Relaxed surfaces of MnCo3Al2 (P4/mmm)

Miller indices refer to the conventional cell with roughly a = 2.9 Å, c = 8.5 Å. A slab's termination, or an adsorbate's site, needn't be the most stable one. Unless it was free, the lattice is the bulk crystal's, which may come from another functional.

A (103) slab (24 Al, 36 Co and 12 Mn atoms), relaxed in r2SCAN:
72
Lattice="2.8552 0 0 0 24.0874 0 0 0 24.3468" pbc="T T F"
Co 1.428 1.971 7.085
Mn 0 4.059 7.141
Co 1.428 14.015 7.085
Mn 0 16.102 7.141
Co 1.428 6.144 7.153
Al 0 8.116 7.168
Co 1.428 10.041 7.219
Al 0 12.016 7.172
Co 1.428 18.188 7.153
Al 0 20.159 7.168
Co 1.428 22.085 7.219
Al 0 24.059 7.172
Mn 0 2.02 9.097
Co 1.428 4.058 9.129
Mn 0 14.064 9.097
Co 1.428 16.101 9.129
Co 1.428 0.032 9.178
Al 0 6.053 9.155
Co 1.428 8.045 9.22
Al 0 10.075 9.196
Co 1.428 12.075 9.178
Al 0 18.096 9.155
Co 1.428 20.089 9.22
Al 0 22.119 9.196
Co 1.428 2.019 11.138
Al 0 3.998 11.136
Co 1.428 14.063 11.138
Al 0 16.042 11.136
Mn 0 0.004 11.163
Co 1.428 6.011 11.179
Al 0 8.033 11.225
Co 1.428 10.028 11.182
Mn 0 12.048 11.163
Co 1.428 18.055 11.179
Al 0 20.077 11.225
Co 1.428 22.071 11.182
Al 0 1.98 13.122
Al 0 14.024 13.122
Co 1.428 4.002 13.168
Al 0 6.015 13.211
Co 1.428 7.994 13.209
Mn 0 10.009 13.184
Co 1.428 12.029 13.165
Co 1.428 16.046 13.168
Al 0 18.058 13.211
Co 1.428 20.037 13.209
Mn 0 22.053 13.184
Co 1.428 24.073 13.165
Co 1.428 1.968 15.127
Co 1.428 14.012 15.127
Al 0 3.96 15.192
Co 1.428 5.956 15.218
Co 1.428 9.981 15.169
Al 0 11.982 15.151
Al 0 16.004 15.192
Co 1.428 17.999 15.218
Co 1.428 22.025 15.169
Al 0 24.026 15.151
Mn 0 7.993 15.25
Mn 0 20.037 15.25
Co 1.428 12.016 17.128
Co 1.428 24.059 17.128
Al 0 1.897 17.178
Co 1.428 3.869 17.194
Mn 0 5.955 17.206
Al 0 10.041 17.175
Al 0 13.941 17.178
Co 1.428 15.912 17.194
Mn 0 17.998 17.206
Al 0 22.085 17.175
Co 1.428 8.042 17.262
Co 1.428 20.086 17.262

A (110) slab (24 Al, 36 Co and 12 Mn atoms, net moment 5.4 μB), relaxed in r2SCAN:
72
Lattice="4.0379 0 0 0 16.9328 0 0 0 24.3747" pbc="T T F"
Co 0 1.478 7.112
Al 2.019 5.64 7.102
Co 0 7.007 7.102
Co 0 9.926 7.102
Al 2.019 11.293 7.102
Co 0 15.455 7.112
Mn 2.019 0 7.157
Al 2.019 2.846 7.16
Co 0 4.228 7.161
Mn 2.019 8.466 7.162
Co 0 12.705 7.161
Al 2.019 14.087 7.16
Mn 0 0 9.109
Mn 0 8.466 9.106
Co 2.019 1.42 9.154
Al 0 2.815 9.155
Co 2.019 4.24 9.205
Al 0 5.658 9.153
Co 2.019 7.042 9.152
Co 2.019 9.89 9.152
Al 0 11.275 9.153
Co 2.019 12.693 9.205
Al 0 14.117 9.155
Co 2.019 15.513 9.154
Mn 2.019 0 11.18
Co 0 1.418 11.171
Al 2.019 2.8 11.181
Co 0 4.235 11.19
Al 2.019 5.673 11.185
Co 0 7.053 11.17
Mn 2.019 8.466 11.177
Co 0 9.88 11.17
Al 2.019 11.26 11.185
Co 0 12.698 11.19
Al 2.019 14.133 11.181
Co 0 15.515 11.171
Mn 0 0 13.195
Co 2.019 1.418 13.204
Al 0 2.8 13.194
Co 2.019 4.235 13.185
Al 0 5.673 13.189
Co 2.019 7.053 13.204
Mn 0 8.466 13.197
Co 2.019 9.88 13.204
Al 0 11.26 13.189
Co 2.019 12.698 13.185
Al 0 14.133 13.194
Co 2.019 15.515 13.204
Co 0 1.42 15.221
Al 2.019 2.815 15.22
Co 0 4.24 15.17
Al 2.019 5.658 15.222
Co 0 7.042 15.222
Co 0 9.89 15.222
Al 2.019 11.275 15.222
Co 0 12.693 15.17
Al 2.019 14.117 15.22
Co 0 15.513 15.221
Mn 2.019 0 15.266
Mn 2.019 8.466 15.268
Mn 0 0 17.217
Al 0 2.846 17.215
Co 2.019 4.228 17.214
Mn 0 8.466 17.213
Co 2.019 12.705 17.214
Al 0 14.087 17.215
Co 2.019 1.478 17.262
Al 0 5.64 17.272
Co 2.019 7.007 17.272
Co 2.019 9.926 17.272
Al 0 11.293 17.272
Co 2.019 15.455 17.262

A (102) slab (20 Al, 30 Co and 10 Mn atoms), relaxed in r2SCAN:
60
Lattice="2.8552 0 0 0 20.4244 0 0 0 26.1156" pbc="T T F"
Mn 0 7.031 7.137
Co 1.428 5.001 7.457
Co 1.428 15.557 7.623
Al 0 3.034 7.928
Al 0 13.402 7.935
Co 1.428 1.074 8.322
Co 1.428 11.409 8.362
Al 0 19.568 8.642
Al 0 9.419 8.704
Co 1.428 17.55 8.988
Co 1.428 7.474 9.062
Mn 0 5.429 9.44
Mn 0 15.627 9.589
Co 1.428 3.486 9.876
Co 1.428 13.682 9.923
Al 0 1.507 10.26
Al 0 11.723 10.345
Co 1.428 9.736 10.72
Co 1.428 19.921 10.657
Al 0 7.758 11.057
Al 0 17.968 11.073
Co 1.428 5.817 11.44
Co 1.428 16.036 11.532
Mn 0 3.832 11.84
Mn 0 14.046 11.921
Co 1.428 1.846 12.214
Co 1.428 12.06 12.296
Al 0 20.322 12.632
Al 0 10.116 12.707
Co 1.428 8.134 13.057
Co 1.428 18.346 13.057
Al 0 6.151 13.408
Al 0 16.37 13.483
Co 1.428 4.208 13.819
Co 1.428 14.421 13.901
Mn 0 2.221 14.194
Mn 0 12.435 14.275
Co 1.428 0.231 14.583
Co 1.428 10.45 14.674
Al 0 18.724 15.042
Al 0 8.509 15.058
Co 1.428 6.531 15.395
Co 1.428 16.771 15.458
Al 0 4.544 15.77
Al 0 14.761 15.855
Co 1.428 2.585 16.191
Co 1.428 12.781 16.239
Mn 0 0.64 16.526
Mn 0 10.838 16.675
Co 1.428 8.793 17.053
Co 1.428 19.142 17.127
Al 0 6.848 17.411
Al 0 17.123 17.473
Co 1.428 4.859 17.753
Co 1.428 15.193 17.793
Al 0 2.865 18.18
Al 0 13.233 18.186
Co 1.428 0.71 18.492
Co 1.428 11.266 18.658
Mn 0 9.236 18.978

A (207) slab (24 Al, 36 Co and 12 Mn atoms, net moment 1.9 μB), relaxed in r2SCAN with the first 27 atoms held:
72
Lattice="2.8552 0 0 0 26.1951 0 0 0 25.2256" pbc="T T F"
Al 0 23.322 10.703
Co 1.428 25.302 10.831
Mn 0 1.116 10.994
Co 1.428 3.125 11.156
Al 0 5.104 11.285
Co 1.428 7.12 11.455
Al 0 9.135 11.626
Co 1.428 11.115 11.754
Mn 0 13.124 11.917
Co 1.428 15.133 12.079
Al 0 17.113 12.208
Co 1.428 19.128 12.378
Al 0 21.144 12.549
Co 1.428 23.124 12.677
Mn 0 25.132 12.84
Co 1.428 0.946 13.002
Al 0 2.926 13.13
Co 1.428 4.941 13.301
Al 0 6.957 13.471
Co 1.428 8.937 13.6
Mn 0 10.946 13.762
Co 1.428 12.954 13.925
Al 0 14.934 14.053
Co 1.428 16.95 14.224
Al 0 18.965 14.394
Co 1.428 20.945 14.523
Mn 0 22.954 14.685
Co 1.428 3.084 7.243
Mn 0 5.338 7.287
Co 1.428 7.464 7.439
Al 0 9.459 7.602
Co 1.428 11.4 7.793
Al 0 13.387 7.932
Co 1.428 15.391 8.019
Mn 0 17.464 8.223
Co 1.428 19.558 8.362
Al 0 21.534 8.538
Co 1.428 23.471 8.715
Co 1.428 1.321 8.868
Al 0 25.472 8.852
Mn 0 3.296 9.191
Co 1.428 5.304 9.286
Al 0 7.287 9.437
Co 1.428 9.271 9.636
Al 0 11.302 9.774
Co 1.428 13.301 9.937
Mn 0 15.288 10.031
Co 1.428 17.321 10.206
Al 0 19.31 10.356
Co 1.428 21.295 10.557
Co 1.428 24.939 14.807
Al 0 0.743 14.971
Co 1.428 2.769 15.119
Al 0 4.752 15.318
Co 1.428 6.738 15.471
Mn 0 8.766 15.649
Co 1.428 10.75 15.744
Al 0 12.738 15.881
Co 1.428 14.823 16.083
Al 0 16.777 16.217
Co 1.428 18.74 16.383
Mn 0 20.809 16.519
Co 1.428 22.861 16.698
Al 0 24.847 16.814
Co 1.428 0.62 16.945
Al 0 2.538 17.152
Co 1.428 4.507 17.307
Mn 0 6.585 17.455
Co 1.428 8.648 17.663
Al 0 10.642 17.752
Co 1.428 12.609 17.857
Al 0 14.46 17.986

A (205) slab (20 Al, 30 Co and 10 Mn atoms, net moment 2 μB), relaxed in r2SCAN with the first 22 atoms held:
60
Lattice="2.8552 0 0 0 22.1479 0 0 0 25.0201" pbc="T T F"
Al 0 4.332 10.618
Co 1.428 2.316 10.786
Al 0 0.301 10.953
Co 1.428 20.475 11.157
Mn 0 18.467 11.331
Co 1.428 16.459 11.506
Al 0 14.486 11.709
Co 1.428 12.47 11.877
Al 0 10.454 12.045
Co 1.428 8.481 12.248
Mn 0 6.473 12.423
Co 1.428 4.465 12.597
Al 0 2.492 12.801
Co 1.428 0.476 12.969
Al 0 20.608 13.136
Co 1.428 18.634 13.34
Mn 0 16.627 13.514
Co 1.428 14.619 13.689
Al 0 12.645 13.892
Co 1.428 10.63 14.06
Al 0 8.614 14.228
Co 1.428 6.64 14.431
Co 1.428 20.417 7.233
Al 0 18.225 7.312
Co 1.428 16.203 7.555
Al 0 14.245 7.676
Co 1.428 12.261 7.845
Mn 0 10.166 8.054
Co 1.428 8.08 8.201
Al 0 6.091 8.454
Co 1.428 4.114 8.649
Al 0 2.166 8.738
Co 1.428 0.117 8.826
Mn 0 20.288 9.187
Co 1.428 18.321 9.318
Al 0 16.336 9.533
Co 1.428 14.323 9.718
Al 0 12.325 9.855
Co 1.428 10.339 10.034
Mn 0 8.308 10.199
Co 1.428 6.333 10.447
Mn 0 4.651 14.645
Co 1.428 2.616 14.806
Al 0 0.629 14.983
Co 1.428 20.782 15.126
Al 0 18.757 15.317
Co 1.428 16.758 15.5
Mn 0 14.789 15.727
Co 1.428 12.731 15.906
Al 0 10.761 16.099
Co 1.428 8.794 16.214
Al 0 6.838 16.425
Co 1.428 4.866 16.655
Mn 0 2.79 16.788
Co 1.428 0.718 16.98
Al 0 20.899 17.172
Co 1.428 18.97 17.289
Al 0 17 17.488
Co 1.428 15.007 17.737
Mn 0 12.96 17.862

A (205) slab (20 Al, 30 Co and 10 Mn atoms, net moment 0.5 μB), relaxed in r2SCAN with the first 22 atoms held:
60
Lattice="2.8552 0 0 0 22.1479 0 0 0 24.9912" pbc="T T F"
Co 1.428 4.157 10.582
Al 0 2.141 10.75
Co 1.428 0.167 10.953
Mn 0 20.307 11.128
Co 1.428 18.3 11.302
Al 0 16.326 11.506
Co 1.428 14.31 11.674
Al 0 12.295 11.841
Co 1.428 10.321 12.045
Mn 0 8.313 12.219
Co 1.428 6.305 12.394
Al 0 4.332 12.597
Co 1.428 2.316 12.765
Al 0 0.301 12.933
Co 1.428 20.475 13.136
Mn 0 18.467 13.311
Co 1.428 16.459 13.485
Al 0 14.486 13.689
Co 1.428 12.47 13.857
Al 0 10.454 14.024
Co 1.428 8.481 14.228
Mn 0 6.473 14.402
Al 0 19.851 7.19
Co 1.428 17.947 7.398
Al 0 16.022 7.482
Co 1.428 14.057 7.645
Mn 0 11.98 7.853
Co 1.428 9.91 7.996
Al 0 7.932 8.246
Co 1.428 5.97 8.45
Al 0 4.046 8.552
Co 1.428 2.077 8.749
Mn 0 0.01 8.93
Co 1.428 20.154 9.093
Al 0 18.144 9.352
Co 1.428 16.132 9.523
Al 0 14.144 9.653
Co 1.428 12.166 9.834
Mn 0 10.139 9.998
Co 1.428 8.167 10.24
Al 0 6.175 10.417
Co 1.428 4.444 14.596
Al 0 2.458 14.78
Co 1.428 0.462 14.923
Al 0 20.583 15.12
Co 1.428 18.591 15.296
Mn 0 16.615 15.543
Co 1.428 14.598 15.684
Al 0 12.65 15.795
Co 1.428 10.689 16.099
Al 0 8.662 16.209
Co 1.428 6.685 16.433
Mn 0 4.612 16.574
Co 1.428 2.537 16.778
Al 0 0.563 16.965
Co 1.428 20.772 17.095
Al 0 18.78 17.289
Co 1.428 16.772 17.554
Mn 0 14.646 17.688
Co 1.428 12.398 17.752
